Relaxed crystal structures

MgNiCo2O4 (C2/m), relaxed in r2SCAN+U:
{"group": "C2/m", "cell": {"a": 9.897, "b": 2.996, "c": 5.173, "beta": 100}, "sites": [["Ni", "2a", 0, 0, 0], ["Mg", "2d", 0, 0.5, 0.5], ["Co", "4i", 0.2517, 0, 0.751], ["O", "4i", 0.122, 0, 0.3758], ["O", "4i", 0.3772, 0, 0.1266]]}

Mg2NiCo2O5 (P-1), relaxed in r2SCAN+U:
{"group": "P-1", "cell": {"a": 5.162, "b": 5.186, "c": 7.924, "alpha": 109.11, "beta": 102.64, "gamma": 99.65}, "sites": [["Ni", "1a", 0, 0, 0], ["Ni", "1f", 0.5, 0, 0.5], ["Co", "2i", 0.5017, 0.8024, 0.1003], ["Co", "2i", 0.4976, 0.4009, 0.3004], ["Mg", "2i", 0.0001, 0.6009, 0.1998], ["Mg", "2i", 0.0002, 0.1993, 0.3999], ["O", "2i", 0.2433, 0.3988, 0.0485], ["O", "2i", 0.7569, 0.2031, 0.1519], ["O", "2i", 0.2461, -0.0012, 0.2516], ["O", "2i", 0.7547, 0.8035, 0.3526], ["O", "2i", 0.2438, 0.6015, 0.4489]]}

LiNi2VO4 (P-1), relaxed in r2SCAN+U:
{"group": "P-1", "cell": {"a": 2.957, "b": 5.081, "c": 5.098, "alpha": 101.03, "beta": 90.3, "gamma": 105.79}, "sites": [["Li", "1a", 0, 0, 0], ["Ni", "2i", 0.252, 0.508, 0.7597], ["V", "1f", 0.5, 0, 0.5], ["O", "2i", 0.1338, 0.2436, 0.3797], ["O", "2i", 0.364, 0.7457, 0.1427]]}

NiCo2ReO6 (R3), relaxed in r2SCAN+U:
{"group": "R3", "cell": {"a": 5.106, "c": 13.86}, "sites": [["Re", "3a", 0, 0, 0.16], ["Co", "3a", 0, 0, 0.3639], ["Co", "3a", 0, 0, 0.6487], ["Ni", "3a", 0, 0, 0.8533], ["O", "9b", 0.2942, -0.0046, 0.2491], ["O", "9b", 0.6629, 0.9704, 0.7561]]}

NiCo2TiO5 (P1), relaxed in r2SCAN+U:
{"group": "P1", "cell": {"a": 5.116, "b": 5.189, "c": 7.948, "alpha": 108.97, "beta": 101.62, "gamma": 102.38}, "sites": [["Ni", "1a", 0, 0, 0], ["Ni", "1a", 0.5237, 0.0171, 0.5031], ["Co", "1a", 0.4947, 0.7992, 0.096], ["Co", "1a", 0.4903, 0.3831, 0.3044], ["Co", "1a", 0.4525, 0.5688, 0.6911], ["Co", "1a", 0.5153, 0.2067, 0.8906], ["Ti", "1a", -0.0017, 0.5971, 0.2039], ["Ti", "1a", -0.0093, 0.8029, 0.612], ["O", "1a", 0.2427, 0.4132, 0.0798], ["O", "1a", 0.7482, 0.2162, 0.1349], ["O", "1a", 0.2533, -0.0285, 0.2397], ["O", "1a", 0.7682, 0.7817, 0.3614], ["O", "1a", 0.2258, 0.629, 0.4472], ["O", "1a", 0.7272, 0.4304, 0.5516], ["O", "1a", 0.2661, 0.166, 0.6512], ["O", "1a", 0.7511, -0.0327, 0.7413], ["O", "1a", 0.2409, 0.8104, 0.8387], ["O", "1a", 0.7592, 0.6252, 0.9839]]}
